Relaxed structures from a DFT study of randomly placed interstitial O atoms in IrAl (Pm-3m); 11.8 per 100 lattice sites

They can include metastable forms, forms that only their symmetry keeps from distorting, and reference structures, such as a clean host or a free molecule. Many lattices were held, and may come from another functional. Learned potentials proposed many of the starting structures, and made any amorphous part.

A periodic cell (106 Al, 106 Ir and 25 O atoms), relaxed in PBEsol with the lattice free:
237
Lattice="-3.1559 12.4878 6.0425 3.1244 -6.245 12.0709 15.5643 3.0733 -0.0109" pbc="T T T"
Ir 15.219 3.622 0.389
Al 10.868 1.498 1.499
Al 1.598 1.635 1.495
Al 4.777 1.58 1.526
Al 7.814 4.735 1.465
Al 10.82 4.662 1.518
Al 7.78 1.543 1.556
Al 13.784 4.964 1.62
Ir 6.252 -0.092 2.916
Ir 6.285 6.289 2.903
Ir 3.06 0.082 3.001
Ir 9.334 0.113 3.047
Ir 2.793 3.189 3.048
Ir -0.033 3.265 2.973
Ir 6.639 3.329 3.017
Ir -0.138 6.246 3.022
Ir 3.251 6.181 3.004
Ir 12.363 6.411 3.017
Ir 9.215 6.683 2.992
O 4.724 2.491 3.099
Ir 9.407 2.782 3.065
Ir 15.537 3.267 3.108
Ir 12.439 3.486 3.07
O 9.807 4.772 3.065
O 12.594 1.539 3.618
Al 4.496 -1.499 4.431
Al 4.793 4.554 4.385
Al 4.81 7.698 4.394
Al 10.652 10.938 4.429
Al 7.778 1.528 4.499
Al 1.491 4.722 4.477
Al 7.959 4.671 4.496
Al 14.014 4.888 4.467
Al 13.944 7.738 4.507
Al -1.7 7.846 4.479
Al 10.809 7.842 4.499
Al 7.717 7.888 4.461
Al 1.518 -1.455 4.554
Al 4.691 1.45 4.595
Al 10.899 1.467 4.558
Al 1.55 1.611 4.563
Al 14.164 1.639 4.58
Al 10.879 4.749 4.565
Al 1.649 7.742 4.595
Al 7.723 10.926 4.568
O 6.08 -1.662 5.355
O 1.556 6.191 5.605
Ir 6.375 6.178 5.669
Ir 6.309 3.134 5.93
Ir 0.055 3.25 5.949
O 14.03 3.764 5.925
Ir 6.243 9.224 5.942
O -2.319 11.34 5.911
Ir 12.474 -0.069 5.954
Ir 9.284 -0.012 6.04
Ir 15.546 0.025 6.016
Ir 3.209 3.105 5.984
Ir 9.293 3.064 6.019
Ir 12.061 3.13 6.042
Ir 3.617 6.01 5.966
Ir 9.297 6.232 5.958
Ir 12.312 6.196 6.044
Ir 3.408 8.812 6.05
Ir -0.201 9.097 6.024
Ir 9.219 9.216 5.971
O 11.481 10.834 6.038
Ir 12.328 12.623 6.004
Ir 3.237 -0.006 6.093
Ir 6.291 0.288 6.085
Ir 15.95 3.061 6.084
Ir -0.461 6.22 6.085
Ir 12.315 8.963 6.071
O 2.398 10.662 6.12
Ir 6.17 12.484 6.055
Ir 9.181 12.553 6.076
Ir 3.159 12.685 6.088
Ir 0.147 12.751 6.089
Al 4.731 -1.789 7.395
Al 10.971 -1.514 7.373
Al 7.824 7.68 7.443
Al 7.751 10.785 7.398
Al 7.911 -1.716 7.487
Al 1.631 -1.641 7.518
Al 10.877 1.42 7.488
Al 13.795 1.401 7.497
Al 1.676 1.61 7.469
Al 7.81 1.665 7.532
Al 1.729 4.532 7.516
Al 7.898 4.618 7.461
Al 13.82 4.706 7.488
Al 10.823 4.753 7.543
Al 4.835 7.424 7.522
Al 1.633 7.628 7.485
Al 13.957 7.686 7.543
Al 4.547 10.817 7.451
Al 13.737 10.882 7.48
Al 4.743 1.614 7.554
Al 4.752 4.453 7.613
O 6.319 5.492 7.594
Al 10.747 7.71 7.579
Al 1.346 10.994 7.573
Al -1.702 11.21 7.595
Al 10.765 14.122 7.589
Al 10.74 10.785 7.666
O 1.495 9.299 8.386
O 6.16 10.688 8.368
Ir 0 3.024 8.691
Ir 15.053 2.996 8.808
O 4.872 -0.725 8.862
Ir 9.166 9.239 8.926
Ir 6.388 -3.129 9.02
Ir 6.779 -0.058 9
Ir 12.232 3.054 8.982
Ir 9.322 3.434 9.028
Ir 0.283 5.924 8.969
O -0.871 7.691 9.041
Ir 6.212 8.745 8.981
Ir 3.488 8.967 8.973
Ir 12.28 9.222 8.96
Ir -0.453 9.717 8.989
Ir 9.209 12.105 8.985
Ir 12.283 12.604 8.961
Ir 3.022 -3.107 9.095
Ir 9.495 -0.488 9.051
Ir 12.438 -0.191 9.064
Ir 15.511 -0.014 9.07
Ir 3.091 0.07 9.052
Ir 3.132 3.005 9.118
Ir 3.242 6.005 9.05
Ir 9.322 6.234 9.117
Ir 12.452 6.241 9.067
Ir 6.245 2.98 9.197
Ir 9.443 -3.253 9.342
O 9.425 1.487 9.565
Ir 6.172 5.987 9.556
O 1.235 0.197 9.798
Al 13.941 4.582 10.351
Al 4.515 10.913 10.424
Al 11.037 10.981 10.449
Al 4.866 -1.568 10.54
Al 13.899 1.508 10.467
Al 10.981 4.617 10.516
Al 1.649 7.53 10.54
Al 7.726 7.686 10.496
Al 10.885 7.824 10.48
Al 14.059 7.913 10.471
Al 7.552 10.914 10.452
Al 4.776 -4.581 10.557
Al 7.867 -1.678 10.628
Al 13.952 -1.629 10.613
Al 1.536 -1.484 10.558
Al 16.941 -1.449 10.615
Al 10.946 1.408 10.561
Al 7.861 1.536 10.63
Al 4.727 1.555 10.64
Al 7.788 4.499 10.637
O 15.555 5.415 10.646
Al 10.956 -1.651 10.695
Al 4.589 4.484 10.716
Al 1.636 4.611 10.651
Al 4.637 7.558 10.653
Al 13.943 10.951 10.653
Al 1.669 1.637 10.801
Ir 9.321 9.684 11.58
Ir 5.967 9.44 11.695
Ir 3.314 0.037 12.049
Ir 6.347 -0.04 12.039
Ir 12.374 2.78 12.03
O 13.148 4.713 11.994
Ir 0.056 6.255 11.994
Ir 12.533 6.685 12.032
Ir -0.013 9.354 11.989
Ir 12.483 9.487 11.974
Ir 3.548 -2.977 12.051
Ir 9.359 -0.105 12.06
Ir 12.354 -0.062 12.112
Ir 15.143 -0.033 12.077
O 17.122 0.622 12.106
Ir 9.438 3.068 12.074
Ir 9.799 6.067 12.079
O 8.609 7.766 12.059
Ir 3.053 8.899 12.061
Ir 12.435 -3.174 12.222
Ir 9.399 -3.111 12.197
Ir 15.434 -3.107 12.214
Ir 6.358 -3.048 12.152
Ir 6.207 2.968 12.173
Ir 15.374 2.97 12.247
Ir 3.119 3.069 12.236
O 7.857 5.41 12.214
Ir 3.088 6.083 12.206
Ir 5.908 6.161 12.29
Ir 15.555 6.416 12.483
Al 7.857 1.528 13.542
Al 10.796 1.558 13.509
O 7.172 9.282 13.491
O 9.904 9.378 13.508
Al 10.924 10.947 13.526
Al 13.945 10.96 13.544
Al 7.86 -1.536 13.57
Al 4.722 -1.428 13.627
Al 4.778 1.427 13.639
Al 1.505 1.488 13.579
Al 13.949 1.616 13.641
Al 17.079 1.675 13.632
Al 1.548 7.807 13.621
Al 10.94 7.826 13.62
Al 13.916 7.954 13.625
Al 10.91 4.638 13.66
Al 14.004 4.725 13.66
Al 1.583 4.784 13.699
Al 7.712 7.571 13.677
Al 4.663 7.767 13.671
Al 7.713 4.544 13.785
Al 4.664 4.598 13.751
Ir -0.028 6.405 14.782
Ir 12.372 3.222 15.034
Ir 9.351 3.139 15.052
Ir 9.347 6.237 15.088
Ir 12.305 6.296 15.104
Ir 12.328 9.401 15.098
Ir 3.478 2.889 15.166
Ir 6.346 2.978 15.16
Ir 15.491 3.137 15.173
Ir 6.25 6.18 15.223
Ir 15.133 6.345 15.226
Ir 3.182 6.389 15.227
O 1.546 3.824 15.267
Ir 9.278 9.279 15.468
Al 4.676 4.64 16.583
Al 7.837 4.623 16.632
O 14.712 9.444 16.598
Al 2.015 4.763 16.719
Al 7.805 7.724 16.705
Al 10.856 7.801 16.684
Al 13.765 7.843 16.659
Al 4.71 7.867 16.672

A periodic cell (106 Al, 106 Ir and 25 O atoms), relaxed in PBEsol with the lattice free:
237
Lattice="-0.0402 -6.1901 12.1641 -9.2161 9.2996 6.1194 -12.391 -9.4027 -3.0597" pbc="T T T"
Ir -12.341 -9.41 -2.884
Al -10.793 -7.905 -1.511
Al -13.942 -7.768 -1.54
O -13.94 -8.756 0.018
Ir -9.34 -6.455 0.016
Ir -12.307 -6.334 0.009
Ir -15.465 -6.207 -0.018
Ir -12.047 -9.434 0.059
Ir -6.596 -3.535 0.123
O -4.877 -2.38 0.105
Ir -9.375 -3.498 0.398
Al -10.729 -1.538 1.224
Al -13.784 -1.714 1.37
Al -13.855 -4.775 1.494
Al -16.849 -4.64 1.49
Al -13.939 -7.792 1.587
Al -10.84 -7.824 1.57
Al -10.857 -4.947 1.605
Al -4.857 -4.846 1.56
Al -1.485 -1.408 1.611
Al -7.827 -4.999 1.661
Al -7.954 -1.535 1.697
Al -4.843 -1.408 1.654
O -11.421 -1.451 2.888
O -13.759 -0.754 2.923
Ir -12.194 0.574 2.907
Ir -12.408 -9.353 3.026
Ir -12.304 -3.447 3.003
Ir -15.373 -3.209 3.007
Ir -6.218 -3.237 3.011
Ir -15.728 -0.089 3.037
Ir -3.51 0.146 3.023
Ir -6.303 0.177 2.959
Ir -9.109 0.67 3.002
Ir -6.11 3.325 3.02
Ir -9.381 -9.159 3.054
Ir -12.382 -6.371 3.065
Ir -6.286 -6.409 3.107
Ir -15.314 -6.261 3.062
Ir -9.287 -3.627 3.138
Ir -18.599 -3.174 3.133
Ir -3.143 -2.618 3.063
Ir -18.566 -0.131 3.085
Ir -9.332 -6.402 3.165
O -9 -1.467 3.317
Ir -12.44 3.317 3.508
Ir -9.136 3.369 3.472
Al -13.857 -11.084 4.454
Al -13.783 -4.719 4.535
Al -16.83 -4.64 4.53
Al -4.621 -4.585 4.491
Al -10.581 -1.773 4.452
Al -13.874 -1.651 4.527
Al -17.019 -1.59 4.527
Al -7.595 -1.514 4.548
Al -4.73 -1.465 4.547
Al -11.035 -11.106 4.636
Al -7.882 -7.985 4.606
Al -13.9 -7.902 4.567
Al -10.915 -7.924 4.635
Al -10.856 -4.82 4.633
Al -7.642 -4.717 4.556
Al -20.032 -1.641 4.605
Al -13.948 1.547 4.631
Al -10.831 1.699 4.615
Al -4.596 1.671 4.57
Al -7.494 1.795 4.586
Al -1.518 -1.542 4.695
Al -17.038 1.366 4.654
Al -7.642 4.787 4.715
Al -14.061 4.602 4.799
Al -10.842 4.754 4.812
O -10.743 -0.135 5.254
O -16.975 -3.107 5.572
Ir -15.281 -9.851 5.952
Ir -9.407 -9.627 5.965
O -16.125 -7.919 6.025
Ir -9.23 -3.163 6.003
Ir -12.225 -3.058 5.983
Ir -3.088 -3.07 6.023
Ir -6.163 -2.98 5.998
Ir -12.667 -0.042 6.035
Ir -3.066 0.019 6.047
Ir -6.041 0.076 6.003
Ir -8.832 0.221 5.953
Ir -5.719 3.307 6.032
Ir -12.429 -12.731 6.061
Ir -12.397 -9.512 6.076
Ir -6.092 -7.124 6.096
Ir -12.397 -6.376 6.085
Ir -9.54 -6.396 6.119
Ir -15.302 -5.956 6.079
Ir -18.474 -5.879 6.092
O -7.532 -5.67 6.092
O -4.903 -5.488 6.073
Ir -15.035 -3.126 6.148
Ir -15.494 -0.151 6.09
Ir -18.9 -3.182 6.226
Ir -18.495 -0.178 6.176
Ir -15.581 2.894 6.206
Ir -9.645 3.115 6.235
Ir -12.524 3.063 6.274
Ir -9.229 6.24 6.27
Ir -12.093 6.37 6.346
O -7.637 3.191 6.738
Al -10.685 -1.555 7.419
Al -7.755 -1.587 7.383
Al -10.874 -11.209 7.482
Al -10.749 -8.038 7.515
Al -13.758 -4.639 7.547
Al -10.757 -4.649 7.46
Al -17.011 -1.729 7.452
Al -4.551 -1.639 7.49
Al -4.576 1.547 7.462
Al -13.839 -11.122 7.568
Al -7.886 -8.058 7.633
Al -13.801 -7.861 7.574
Al -16.993 -7.645 7.603
Al -1.659 -4.752 7.564
Al -7.653 -4.609 7.564
Al -13.866 -1.542 7.634
Al -17.037 1.399 7.648
Al -14.025 1.381 7.58
Al -10.88 1.484 7.601
Al -7.743 1.57 7.606
Al -17.006 -4.883 7.682
Al -4.546 -4.712 7.68
Al -20.16 -1.697 7.727
Al -10.834 4.705 7.677
Al -7.851 4.736 7.737
Al -4.77 -7.897 8.071
O -6.151 1.563 8.505
Ir -9.333 -9.817 8.828
Ir -12.004 -3.076 8.925
Ir -9.159 -3.067 8.915
Ir -6.215 -0.476 8.908
Ir -9.225 -0.025 8.915
Ir -9.194 -6.057 8.988
Ir -12.355 -5.92 9.031
Ir -15.885 -3.279 9.031
Ir -6.117 -3.243 8.998
Ir -12.205 -0.129 8.99
Ir -12.401 -12.661 9.135
Ir -9.358 -12.692 9.09
Ir -12.248 -9.872 9.099
Ir -15.024 -9.419 9.127
O -11.625 -7.902 9.117
Ir -18.655 -6.538 9.059
Ir -15.341 -6.364 9.07
Ir -3.013 -3.26 9.128
Ir -15.74 -0.214 9.075
Ir -12.514 2.699 9.131
Ir -9.376 2.998 9.075
Ir -6.248 -6.254 9.154
Ir -18.697 -3.764 9.151
O -13.994 -2.495 9.217
O -11.872 4.667 9.182
Ir -6.405 -9.513 9.259
Ir -3.181 -6.216 9.318
O -19.167 -1.801 9.276
Ir -9.316 6.317 9.253
Al -14.076 1.191 10.251
Al -7.876 -7.718 10.444
Al -10.66 -4.641 10.441
Al -7.744 -1.636 10.404
Al -7.765 1.544 10.436
Al -7.72 -4.564 10.513
Al -4.602 -1.675 10.498
Al -10.8 -1.503 10.522
Al -16.868 -7.789 10.629
Al -10.718 -7.505 10.636
Al -17.082 -5 10.584
Al -13.956 -4.77 10.564
Al -17.225 -1.806 10.566
Al -10.867 1.385 10.586
Al -7.865 4.529 10.593
Al -10.75 4.672 10.646
Al -10.796 -11.065 10.698
Al -7.976 -11.073 10.679
Al -13.855 -10.993 10.696
O -9.384 -8.698 10.671
Al -13.82 -7.868 10.672
Al -20.178 -5.006 10.692
Al -4.655 -4.595 10.68
Al -4.772 -7.565 10.759
Al -1.589 -4.703 10.751
Al -13.813 -1.537 10.784
O -4.464 0.046 11.186
Ir -12.26 -3.302 11.67
Ir -15.655 -3.342 11.805
Ir -9.221 -2.982 11.77
Ir -6.455 -0.047 11.758
Ir -9.133 -0.052 11.898
Ir -9.257 2.924 11.851
Ir -12.106 3.105 11.974
Ir -12.347 -6.287 12.058
Ir -18.625 -3.439 12.118
Ir -6.16 -2.935 12.092
Ir -15.727 -0.463 12.093
Ir -12.327 -9.462 12.173
Ir -15.372 -9.36 12.202
O -7.267 -7.712 12.165
Ir -18.585 -6.448 12.167
Ir -15.441 -6.316 12.176
Ir -9.286 -5.87 12.178
Ir -6.262 -5.828 12.169
Ir -3.067 -3.037 12.167
Ir -13.082 0.49 12.201
Ir -9.285 5.985 12.244
Ir -3.114 -6.079 12.294
O -11.072 -0.102 12.767
Al -13.807 -4.667 13.43
Al -10.808 -4.446 13.509
O -5.391 0.033 13.525
Al -17.077 -4.842 13.631
Al -7.686 -4.338 13.647
O -12.416 -2.319 13.568
Al -17.06 -1.896 13.617
Al -16.989 -7.877 13.714
Al -4.725 -4.468 13.654
O -14.728 -3.127 13.671
O -9.996 -2.796 13.68
Al -4.51 -1.561 13.653
Al -7.772 -1.424 13.684
Al -7.785 1.425 13.665
Al -20.081 -4.845 13.754
Al -13.977 -1.399 13.758
O -9.995 2.855 13.751
Al -11.124 1.405 13.865
Al -10.969 -1.33 14.091
Ir -9.236 0.091 15.413
Ir -15.588 -3.209 15.549
Ir -6.168 0.056 15.495
Ir -9.239 3.02 15.643
Ir -12.474 0.053 15.671
Al -7.703 1.541 16.907
Al -10.817 1.583 16.937
